Relaxed structures from a DFT study of Cl substituting for Ni at the (111) twin boundary in MnP-type NiSi

They can include metastable forms and reference structures, such as a clean host or a free molecule. Learned potentials proposed many of the starting structures, and made any amorphous part.

A periodic cell (ClNi119Si120), relaxed in r2SCAN with the first 42 atoms held:
240
Lattice="10.3848 6.2326 0 -7.9396 6.2326 0 0 0 25.4229" pbc="T T T"
Ni 0.103 1.314 0
Ni -0.793 5.013 0
Ni 5.316 5.013 0
Ni -1.729 7.547 0
Ni 4.38 7.547 0
Ni 3.484 11.246 0
Si -4.029 7.242 1.133
Si 2.079 7.241 1.133
Si 8.188 7.241 1.133
Ni 2.18 2.553 1.3
Si -0.035 3.245 1.3
Si -2.482 4.264 1.333
Si 3.626 4.264 1.333
Ni 0.349 8.785 1.3
Ni 6.457 8.785 1.3
Si -1.867 9.478 1.3
Si 4.241 9.478 1.3
Si 1.794 10.497 1.333
Ni -4.705 5.041 1.553
Ni 1.403 5.041 1.553
Ni 7.512 5.041 1.553
Si -6.441 6.582 1.653
Si -0.333 6.581 1.653
Si 5.776 6.581 1.653
Si -6.441 6.582 23.769
Si -0.333 6.581 23.769
Si 5.776 6.581 23.769
Ni -4.705 5.041 23.87
Ni 1.403 5.041 23.87
Ni 7.512 5.041 23.87
Ni 2.18 2.553 24.123
Si -0.035 3.245 24.123
Si -2.482 4.264 24.09
Si 3.626 4.264 24.09
Ni 0.349 8.785 24.123
Ni 6.457 8.785 24.123
Si -1.867 9.478 24.123
Si 4.241 9.478 24.123
Si 1.794 10.497 24.09
Si -4.029 7.242 24.29
Si 2.079 7.241 24.29
Si 8.188 7.241 24.29
Ni -2.554 6.245 2.482
Ni 3.557 6.25 2.477
Ni 9.668 6.251 2.48
Ni -1.693 2.526 2.753
Ni -3.524 8.759 2.751
Ni 2.581 8.757 2.754
Si 2.14 2.173 3.495
Si 0.312 8.402 3.497
Si 6.422 8.408 3.499
Ni 0.43 3.696 3.663
Ni -1.394 9.929 3.653
Ni 4.71 9.924 3.657
Si -4.284 5.474 3.804
Si 1.823 5.481 3.8
Si 7.934 5.485 3.802
Si -1.822 4.496 3.884
Si 4.291 4.501 3.868
Si 2.459 10.735 3.868
Ni -6.514 6.243 3.996
Ni -0.408 6.238 3.995
Ni 5.702 6.243 3.989
Si -0.296 1.539 4.244
Si -2.124 7.77 4.232
Si 3.978 7.764 4.235
Ni -4.377 7.477 4.97
Ni 1.723 7.474 4.984
Ni 7.835 7.484 4.978
Ni -3.539 3.738 5.242
Ni 2.573 3.741 5.215
Ni 0.746 9.973 5.216
Si 0.319 3.439 5.947
Si -1.509 9.677 5.933
Si 4.587 9.655 5.937
Ni 4.721 4.977 6.134
Ni 2.885 11.197 6.143
Ni -1.391 4.959 6.162
Si -6.102 6.733 6.297
Si 0.003 6.721 6.308
Si 6.117 6.734 6.299
Si -3.64 5.733 6.381
Si 2.456 5.718 6.389
Si 8.578 5.735 6.375
Ni -0.416 1.27 6.53
Ni -2.25 7.499 6.513
Ni 3.85 7.486 6.518
Si -2.133 2.787 6.749
Si 3.991 2.809 6.701
Si 2.152 9.029 6.727
Ni 1.726 2.504 7.448
Ni -0.102 8.727 7.432
Ni 5.986 8.712 7.46
Ni -5.364 4.962 7.681
Ni 0.744 4.971 7.729
Ni 6.865 4.986 7.696
Si -1.521 4.689 8.443
Si 4.593 4.693 8.405
Si 2.746 10.92 8.417
Ni -3.243 6.209 8.704
Ni 2.856 6.19 8.712
Ni 8.973 6.219 8.69
Si 0.021 1.739 8.821
Si -5.48 6.982 8.811
Si 4.28 7.909 8.795
Si -1.834 7.976 8.781
Si 0.646 6.994 8.856
Si 6.747 6.969 8.889
Ni -2.246 2.529 9.036
Ni 3.888 2.546 8.952
Ni 2.038 8.763 9.014
Si -3.97 4.038 9.194
Si 2.152 4.013 9.236
Si 0.334 10.282 9.192
Ni 6.018 3.726 9.888
Ni 4.167 9.89 9.858
Ni -0.152 3.724 9.967
Ni -7.226 6.207 10.155
Ni 4.996 6.17 10.197
Ni -1.08 6.262 10.174
Si -3.073 5.61 11.004
Si 8.886 5.88 11.036
Si 2.77 5.91 11.075
Ni 1.029 7.452 11.124
Ni 7.13 7.403 11.15
Si 0.571 1.988 11.344
Si 4.346 3.298 11.339
Si -1.191 8.232 11.35
Si -1.821 2.954 11.448
Ni -4.069 3.635 11.409
Ni 2.036 3.739 11.443
Si 4.899 8.135 11.369
Si 2.472 9.21 11.402
Ni 0.264 9.927 11.408
Si 6.468 5.212 11.586
Si 0.341 5.28 11.586
Si -6.076 4.897 11.653
Cl -4.671 7.049 11.655
Ni -1.052 1.184 12.728
Ni 3.218 7.459 12.734
Ni -1.894 4.88 12.836
Ni 4.186 4.99 12.815
Ni -2.81 7.48 12.765
Ni 2.288 11.11 12.765
Si -5.714 5.201 13.905
Si 0.386 5.207 13.851
Si 6.475 5.216 13.857
Si 0.676 1.953 14.021
Ni -4.008 3.66 14.043
Ni 2.109 3.661 14.041
Ni 0.264 9.907 14.025
Si -1.79 2.931 14.057
Si 4.319 3.013 14.061
Si -1.157 8.196 14.084
Si 4.92 8.189 14.062
Si 2.477 9.198 14.062
Ni 1.043 7.411 14.297
Ni 7.138 7.404 14.29
Si -3.297 5.856 14.434
Si 2.768 5.884 14.414
Si 8.877 5.879 14.405
Ni -5.033 7.406 14.397
Ni -7.209 6.211 15.224
Ni -1.085 6.199 15.227
Ni 5.001 6.205 15.219
Ni -0.123 3.688 15.476
Ni 5.988 3.698 15.496
Ni 4.15 9.922 15.506
Si -3.958 4.04 16.246
Si 2.154 4.04 16.242
Si 0.321 10.275 16.236
Ni -2.245 2.515 16.408
Ni 3.869 2.526 16.437
Ni 2.032 8.754 16.416
Si 6.738 6.968 16.543
Si 0.006 1.724 16.611
Si -5.482 6.975 16.59
Si 0.638 6.974 16.551
Si 4.28 7.947 16.622
Si -1.825 7.953 16.618
Ni -3.242 6.212 16.748
Ni 2.865 6.211 16.745
Ni 8.974 6.212 16.735
Si -1.517 4.677 16.976
Si 4.59 4.687 16.987
Si 2.755 10.92 16.982
Ni -5.371 4.971 17.736
Ni 0.734 4.974 17.72
Ni 6.846 4.972 17.722
Ni 1.713 2.487 17.982
Ni -0.114 8.716 17.975
Ni 5.991 8.713 17.974
Si -2.133 2.79 18.689
Si 3.976 2.797 18.704
Si 2.145 9.025 18.695
Ni -0.428 1.261 18.898
Ni -2.26 7.495 18.9
Ni 3.849 7.491 18.903
Si 2.454 5.726 19.048
Si 8.565 5.727 19.044
Si -3.651 5.729 19.052
Si -6.114 6.727 19.134
Si -0.005 6.725 19.12
Si 6.107 6.724 19.12
Ni -1.398 4.961 19.262
Ni 4.712 4.964 19.271
Ni 2.878 11.194 19.267
Si 0.306 3.431 19.481
Si -1.522 9.664 19.48
Si 4.583 9.658 19.484
Ni -3.542 3.736 20.191
Ni 2.566 3.739 20.2
Ni 0.736 9.97 20.195
Ni 1.717 7.476 20.444
Ni 7.827 7.476 20.443
Ni -4.387 7.477 20.451
Si -0.303 1.534 21.184
Si -2.132 7.768 21.185
Si 3.974 7.765 21.186
Ni -6.521 6.239 21.432
Ni -0.413 6.239 21.428
Ni 5.697 6.24 21.429
Si -1.824 4.496 21.542
Si 4.285 4.498 21.548
Si 2.454 10.729 21.545
Si -4.289 5.476 21.623
Si 1.818 5.479 21.624
Si 7.928 5.478 21.621
Ni 0.426 3.693 21.762
Ni -1.404 9.926 21.762
Ni 4.705 9.924 21.766
Si 2.136 2.173 21.928
Si 0.305 8.405 21.927
Si 6.415 8.404 21.926
Ni -1.697 2.526 22.67
Ni -3.528 8.758 22.671
Ni 2.58 8.758 22.671
Ni -2.553 6.246 22.941
Ni 3.556 6.247 22.945
Ni 9.663 6.247 22.942

A periodic cell (ClNi119Si120), relaxed in r2SCAN with the first 42 atoms held:
240
Lattice="10.3848 6.2326 0 -7.9396 6.2326 0 0 0 25.4229" pbc="T T T"
Ni 0.103 1.314 0
Ni -0.793 5.013 0
Ni 5.316 5.013 0
Ni -1.729 7.547 0
Ni 4.38 7.547 0
Ni 3.484 11.246 0
Si -4.029 7.242 1.133
Si 2.079 7.241 1.133
Si 8.188 7.241 1.133
Ni 2.18 2.553 1.3
Si -0.035 3.245 1.3
Si -2.482 4.264 1.333
Si 3.626 4.264 1.333
Ni 0.349 8.785 1.3
Ni 6.457 8.785 1.3
Si -1.867 9.478 1.3
Si 4.241 9.478 1.3
Si 1.794 10.497 1.333
Ni -4.705 5.041 1.553
Ni 1.403 5.041 1.553
Ni 7.512 5.041 1.553
Si -6.441 6.582 1.653
Si -0.333 6.581 1.653
Si 5.776 6.581 1.653
Si -6.441 6.582 23.769
Si -0.333 6.581 23.769
Si 5.776 6.581 23.769
Ni -4.705 5.041 23.87
Ni 1.403 5.041 23.87
Ni 7.512 5.041 23.87
Ni 2.18 2.553 24.123
Si -0.035 3.245 24.123
Si -2.482 4.264 24.09
Si 3.626 4.264 24.09
Ni 0.349 8.785 24.123
Ni 6.457 8.785 24.123
Si -1.867 9.478 24.123
Si 4.241 9.478 24.123
Si 1.794 10.497 24.09
Si -4.029 7.242 24.29
Si 2.079 7.241 24.29
Si 8.188 7.241 24.29
Ni -2.553 6.248 2.481
Ni 3.558 6.25 2.474
Ni 9.663 6.246 2.481
Ni 2.579 8.759 2.75
Ni -1.696 2.527 2.753
Ni -3.525 8.758 2.753
Si 2.137 2.168 3.492
Si 0.304 8.409 3.496
Si 6.419 8.407 3.498
Ni 0.429 3.693 3.656
Ni -1.403 9.928 3.668
Ni 4.707 9.928 3.654
Si -4.284 5.475 3.8
Si 1.819 5.482 3.791
Si 7.931 5.478 3.805
Si -1.82 4.498 3.882
Si 4.288 4.502 3.867
Si 2.454 10.727 3.879
Ni -6.52 6.236 3.99
Ni -0.412 6.242 3.993
Ni 5.7 6.241 3.99
Si -0.299 1.534 4.237
Si -2.131 7.767 4.245
Si 3.979 7.769 4.227
Ni -4.383 7.473 4.97
Ni 1.719 7.481 4.972
Ni 7.835 7.478 4.98
Ni -3.534 3.739 5.231
Ni 2.568 3.736 5.207
Ni 0.74 9.968 5.234
Si 0.31 3.438 5.938
Si 4.587 9.656 5.932
Si -1.514 9.665 5.95
Ni 4.72 4.966 6.144
Ni -1.397 4.969 6.169
Ni 2.883 11.188 6.157
Si 2.452 5.726 6.342
Si -6.108 6.72 6.287
Si -0.004 6.734 6.298
Si 6.116 6.726 6.298
Si -3.645 5.73 6.381
Si 8.574 5.73 6.381
Ni -0.419 1.265 6.522
Ni -2.261 7.498 6.539
Ni 3.857 7.492 6.499
Si -2.123 2.798 6.737
Si 3.977 2.803 6.696
Si 2.15 9.018 6.737
Ni 1.709 2.482 7.438
Ni 6.008 8.724 7.431
Ni -0.109 8.715 7.458
Ni -5.362 4.961 7.689
Ni 0.726 4.986 7.695
Ni 6.855 4.974 7.708
Si 4.604 4.689 8.434
Si 2.77 10.911 8.442
Si -1.517 4.697 8.461
Ni 2.874 6.233 8.599
Ni -3.249 6.211 8.714
Ni 8.99 6.212 8.688
Si 0.002 1.738 8.811
Si -5.508 6.952 8.83
Si -1.819 7.958 8.816
Si 4.3 7.954 8.778
Si 0.636 6.972 8.891
Si 6.76 6.986 8.861
Ni -2.237 2.533 9.017
Ni 3.837 2.51 8.952
Ni 2.033 8.754 9.021
Si 2.164 4.073 9.143
Si -3.963 4.029 9.194
Si 0.327 10.278 9.194
Ni 4.155 9.901 9.931
Ni -0.126 3.705 9.955
Ni 5.988 3.71 9.957
Ni -7.22 6.2 10.2
Ni -1.099 6.215 10.235
Ni 5.03 6.215 10.16
Si 2.776 6.024 10.884
Si 8.905 5.893 11.036
Si -3.335 5.805 11.051
Ni -5.109 7.327 11.066
Ni 1.035 7.45 11.143
Ni 7.168 7.436 11.119
Si -3.519 8.84 11.145
Ni 2.102 3.678 11.324
Si 0.651 1.95 11.381
Si -1.785 2.986 11.404
Ni -4.024 3.632 11.404
Si 4.916 8.145 11.38
Si -1.129 8.207 11.405
Si 2.5 9.24 11.397
Ni 0.307 9.923 11.399
Si -5.77 5.166 11.575
Si 0.403 5.232 11.577
Si 6.553 5.269 11.558
Ni -1.047 1.217 12.711
Cl 3.848 4.186 12.713
Ni -1.924 4.9 12.711
Ni -2.815 7.347 12.711
Ni 3.193 7.474 12.712
Ni 2.343 11.158 12.711
Si -5.769 5.167 13.848
Si 0.404 5.233 13.846
Si 6.553 5.269 13.865
Si 0.652 1.95 14.041
Si -1.786 2.986 14.019
Ni -4.024 3.631 14.018
Si 4.917 8.144 14.042
Si -1.129 8.206 14.017
Si 2.5 9.24 14.026
Ni 0.306 9.923 14.023
Ni 2.101 3.678 14.1
Ni 7.169 7.435 14.304
Ni 1.035 7.45 14.28
Si -3.519 8.839 14.279
Si -3.334 5.805 14.371
Si 8.906 5.893 14.386
Ni -5.109 7.327 14.359
Si 2.776 6.024 14.539
Ni -7.22 6.2 15.223
Ni -1.099 6.214 15.189
Ni 5.03 6.215 15.263
Ni -0.126 3.704 15.468
Ni 5.988 3.709 15.466
Ni 4.155 9.901 15.492
Si -3.963 4.029 16.228
Si 0.327 10.278 16.228
Si 2.164 4.074 16.28
Ni -2.236 2.533 16.405
Ni 2.034 8.754 16.401
Ni 3.837 2.51 16.47
Si 0.636 6.972 16.531
Si 0.001 1.738 16.612
Si -5.508 6.953 16.594
Si 6.759 6.986 16.562
Si -1.819 7.958 16.608
Si 4.3 7.954 16.645
Ni -3.249 6.211 16.708
Ni 8.989 6.212 16.735
Ni 2.873 6.233 16.825
Si -1.517 4.696 16.962
Si 4.605 4.688 16.989
Si 2.77 10.91 16.981
Ni -5.361 4.961 17.734
Ni 0.726 4.987 17.729
Ni 6.856 4.975 17.715
Ni 1.709 2.482 17.985
Ni -0.109 8.715 17.965
Ni 6.008 8.724 17.991
Si -2.123 2.798 18.686
Si 3.976 2.803 18.727
Si 2.15 9.018 18.686
Ni -0.419 1.265 18.901
Ni -2.261 7.498 18.885
Ni 3.856 7.492 18.924
Si -3.646 5.731 19.041
Si 8.574 5.73 19.041
Si 2.452 5.726 19.081
Si -6.108 6.72 19.136
Si -0.005 6.735 19.124
Si 6.115 6.726 19.124
Ni -1.397 4.969 19.253
Ni 4.72 4.966 19.279
Ni 2.883 11.188 19.265
Si 0.309 3.439 19.486
Si -1.515 9.665 19.473
Si 4.587 9.656 19.492
Ni -3.534 3.74 20.191
Ni 2.567 3.737 20.216
Ni 0.74 9.969 20.189
Ni 7.835 7.479 20.442
Ni -4.384 7.473 20.454
Ni 1.718 7.481 20.452
Si -0.299 1.535 21.186
Si -2.131 7.767 21.179
Si 3.979 7.769 21.196
Ni -6.519 6.237 21.432
Ni -0.412 6.243 21.429
Ni 5.701 6.242 21.431
Si -1.819 4.499 21.54
Si 2.454 10.727 21.544
Si 4.288 4.503 21.555
Si -4.284 5.474 21.623
Si 1.818 5.482 21.633
Si 7.931 5.478 21.619
Ni 0.428 3.693 21.768
Ni -1.404 9.928 21.756
Ni 4.707 9.927 21.77
Si 2.136 2.168 21.931
Si 0.304 8.41 21.928
Si 6.419 8.407 21.925
Ni -1.697 2.527 22.669
Ni -3.526 8.758 22.67
Ni 2.579 8.759 22.674
Ni -2.552 6.247 22.942
Ni 3.558 6.25 22.949
Ni 9.663 6.246 22.942

A periodic cell (ClNi119Si120), relaxed in r2SCAN with the first 42 atoms held:
240
Lattice="10.3848 6.2326 0 -7.9396 6.2326 0 0 0 25.4229" pbc="T T T"
Ni 0.103 1.314 0
Ni -0.793 5.013 0
Ni 5.316 5.013 0
Ni -1.729 7.547 0
Ni 4.38 7.547 0
Ni 3.484 11.246 0
Si -4.029 7.242 1.133
Si 2.079 7.241 1.133
Si 8.188 7.241 1.133
Ni 2.18 2.553 1.3
Si -0.035 3.245 1.3
Si -2.482 4.264 1.333
Si 3.626 4.264 1.333
Ni 0.349 8.785 1.3
Ni 6.457 8.785 1.3
Si -1.867 9.478 1.3
Si 4.241 9.478 1.3
Si 1.794 10.497 1.333
Ni -4.705 5.041 1.553
Ni 1.403 5.041 1.553
Ni 7.512 5.041 1.553
Si -6.441 6.582 1.653
Si -0.333 6.581 1.653
Si 5.776 6.581 1.653
Si -6.441 6.582 23.769
Si -0.333 6.581 23.769
Si 5.776 6.581 23.769
Ni -4.705 5.041 23.87
Ni 1.403 5.041 23.87
Ni 7.512 5.041 23.87
Ni 2.18 2.553 24.123
Si -0.035 3.245 24.123
Si -2.482 4.264 24.09
Si 3.626 4.264 24.09
Ni 0.349 8.785 24.123
Ni 6.457 8.785 24.123
Si -1.867 9.478 24.123
Si 4.241 9.478 24.123
Si 1.794 10.497 24.09
Si -4.029 7.242 24.29
Si 2.079 7.241 24.29
Si 8.188 7.241 24.29
Ni -2.548 6.251 2.474
Ni 3.56 6.252 2.48
Ni 9.667 6.251 2.476
Ni -1.695 2.53 2.75
Ni -3.524 8.761 2.753
Ni 2.586 8.761 2.755
Si 2.15 2.181 3.5
Si 0.317 8.411 3.501
Si 6.415 8.412 3.495
Ni 0.439 3.702 3.655
Ni -1.398 9.933 3.663
Ni 4.707 9.934 3.668
Si -4.283 5.489 3.802
Si 1.831 5.484 3.808
Si 7.935 5.483 3.8
Si -1.817 4.504 3.871
Si 4.293 4.503 3.876
Si 2.458 10.737 3.876
Ni -6.512 6.246 3.989
Ni -0.403 6.245 3.997
Ni 5.703 6.247 3.992
Si -0.291 1.546 4.225
Si -2.121 7.775 4.231
Si 3.981 7.772 4.244
Ni -4.371 7.49 4.983
Ni 1.73 7.478 4.988
Ni 7.834 7.484 4.968
Ni -3.537 3.747 5.223
Ni 2.586 3.75 5.234
Ni 0.748 9.979 5.233
Si 0.325 3.453 5.937
Si -1.513 9.674 5.945
Si 4.602 9.674 5.953
Ni -1.387 4.975 6.146
Ni 2.899 11.207 6.15
Ni 4.728 4.978 6.15
Si -6.096 6.748 6.294
Si 0.01 6.734 6.309
Si 6.122 6.737 6.302
Si -3.638 5.739 6.381
Si 2.472 5.727 6.407
Si 8.583 5.74 6.377
Ni -0.415 1.27 6.496
Ni -2.241 7.501 6.513
Ni 3.862 7.503 6.528
Si -2.126 2.799 6.712
Si 2.159 9.036 6.733
Si 3.996 2.811 6.756
Ni 1.745 2.524 7.431
Ni -0.103 8.735 7.453
Ni 6.009 8.73 7.459
Ni -5.359 5 7.708
Ni 0.749 4.983 7.721
Ni 6.873 4.991 7.7
Si -1.545 4.709 8.409
Si 4.607 4.709 8.436
Si 2.775 10.918 8.429
Si 0.03 1.761 8.723
Ni -3.234 6.229 8.7
Ni 2.884 6.228 8.707
Ni 9.001 6.234 8.694
Si -5.447 7.036 8.828
Si -1.824 7.97 8.792
Si 4.299 7.963 8.82
Si 0.658 6.998 8.858
Si 6.765 6.983 8.879
Ni -2.247 2.543 8.992
Ni 2.06 8.77 9.013
Ni 3.866 2.607 9.055
Si -3.961 4.054 9.205
Si 0.371 10.301 9.188
Si 2.101 4.093 9.351
Ni -0.185 3.709 9.891
Ni 6.085 3.724 9.876
Ni 4.166 9.939 9.946
Ni -7.156 6.212 10.136
Ni -1.076 6.219 10.175
Ni 5.046 6.209 10.202
Ni -4.851 7.334 11
Si -3.242 5.815 11.059
Si 2.825 5.805 11.067
Si 8.932 5.869 11.059
Ni 1.097 7.425 11.098
Ni 7.174 7.413 11.135
Si 0.259 1.859 11.178
Si 4.512 3.001 11.337
Si -1.85 3.044 11.426
Ni -4.032 3.666 11.414
Si -1.101 8.179 11.364
Si 4.941 8.176 11.371
Si 2.527 9.202 11.407
Ni 0.324 9.91 11.402
Si 0.428 5.219 11.476
Si -5.725 5.247 11.579
Si 6.519 5.213 11.565
Cl 1.969 2.7 12.135
Ni 4.285 4.903 12.703
Ni -2.82 7.436 12.699
Ni 3.261 7.412 12.707
Ni 2.368 11.132 12.724
Ni -1.106 1.204 12.766
Ni -1.922 4.92 12.766
Si 0.397 5.178 13.783
Si 6.518 5.193 13.844
Si -5.752 5.215 13.858
Si -1.819 2.992 14.033
Si 4.36 2.955 14.031
Ni -4.028 3.66 14.019
Si -1.146 8.17 14.045
Si 4.94 8.171 14.048
Si 2.504 9.18 14.006
Ni 0.299 9.875 14.018
Ni 2.071 3.563 14.183
Si 0.511 1.852 14.267
Si 2.8 5.803 14.336
Ni 1.078 7.374 14.273
Ni 7.158 7.392 14.294
Si 8.916 5.842 14.393
Si -3.327 5.863 14.361
Ni -5.042 7.369 14.449
Ni -1.082 6.177 15.175
Ni 5.015 6.182 15.186
Ni -7.188 6.146 15.32
Ni -0.144 3.691 15.497
Ni 5.995 3.683 15.479
Ni 4.147 9.905 15.479
Si -3.974 4.034 16.223
Si 0.316 10.258 16.225
Si 2.148 4.032 16.309
Ni -2.257 2.521 16.402
Ni 3.867 2.523 16.424
Ni 2.024 8.732 16.387
Si 0.628 6.95 16.523
Si 6.741 6.958 16.532
Si -5.482 6.977 16.633
Si -1.822 7.931 16.587
Si 4.28 7.932 16.597
Si -0.025 1.723 16.704
Ni -3.256 6.21 16.701
Ni 2.86 6.197 16.701
Ni 8.967 6.186 16.744
Si -1.538 4.69 16.971
Si 4.594 4.683 16.966
Si 2.744 10.865 17.002
Ni -5.378 4.955 17.732
Ni 0.715 4.968 17.731
Ni 6.84 4.961 17.712
Ni 1.713 2.477 18.024
Ni -0.123 8.697 17.957
Ni 5.986 8.7 17.962
Si -2.138 2.785 18.683
Si 3.98 2.796 18.695
Si 2.133 9 18.68
Ni -0.439 1.245 18.933
Ni -2.263 7.488 18.884
Ni 3.846 7.478 18.888
Si -3.652 5.725 19.029
Si 2.453 5.719 19.034
Si 8.557 5.709 19.047
Si -6.122 6.701 19.147
Si -0.011 6.719 19.118
Si 6.105 6.715 19.11
Ni -1.407 4.956 19.259
Ni 4.71 4.957 19.259
Ni 2.872 11.169 19.277
Si 0.296 3.43 19.503
Si 4.58 9.64 19.475
Si -1.52 9.656 19.471
Ni -3.547 3.734 20.183
Ni 2.568 3.734 20.2
Ni 0.734 9.955 20.194
Ni -4.389 7.47 20.443
Ni 1.716 7.466 20.439
Ni 7.82 7.469 20.439
Si -0.306 1.53 21.202
Si -2.135 7.762 21.175
Si 3.97 7.758 21.179
Ni -6.523 6.23 21.437
Ni -0.414 6.234 21.427
Ni 5.697 6.237 21.425
Si -1.827 4.493 21.539
Si 4.286 4.497 21.543
Si 2.447 10.722 21.55
Si -4.291 5.47 21.619
Si 1.82 5.474 21.622
Si 7.926 5.472 21.62
Ni 0.428 3.69 21.776
Ni -1.404 9.919 21.758
Ni 4.7 9.919 21.757
Si 2.138 2.167 21.928
Si 0.305 8.397 21.926
Si 6.412 8.403 21.923
Ni -1.702 2.526 22.672
Ni -3.528 8.756 22.666
Ni 2.579 8.753 22.669
Ni -2.556 6.244 22.937
Ni 3.556 6.245 22.943
Ni 9.66 6.243 22.944
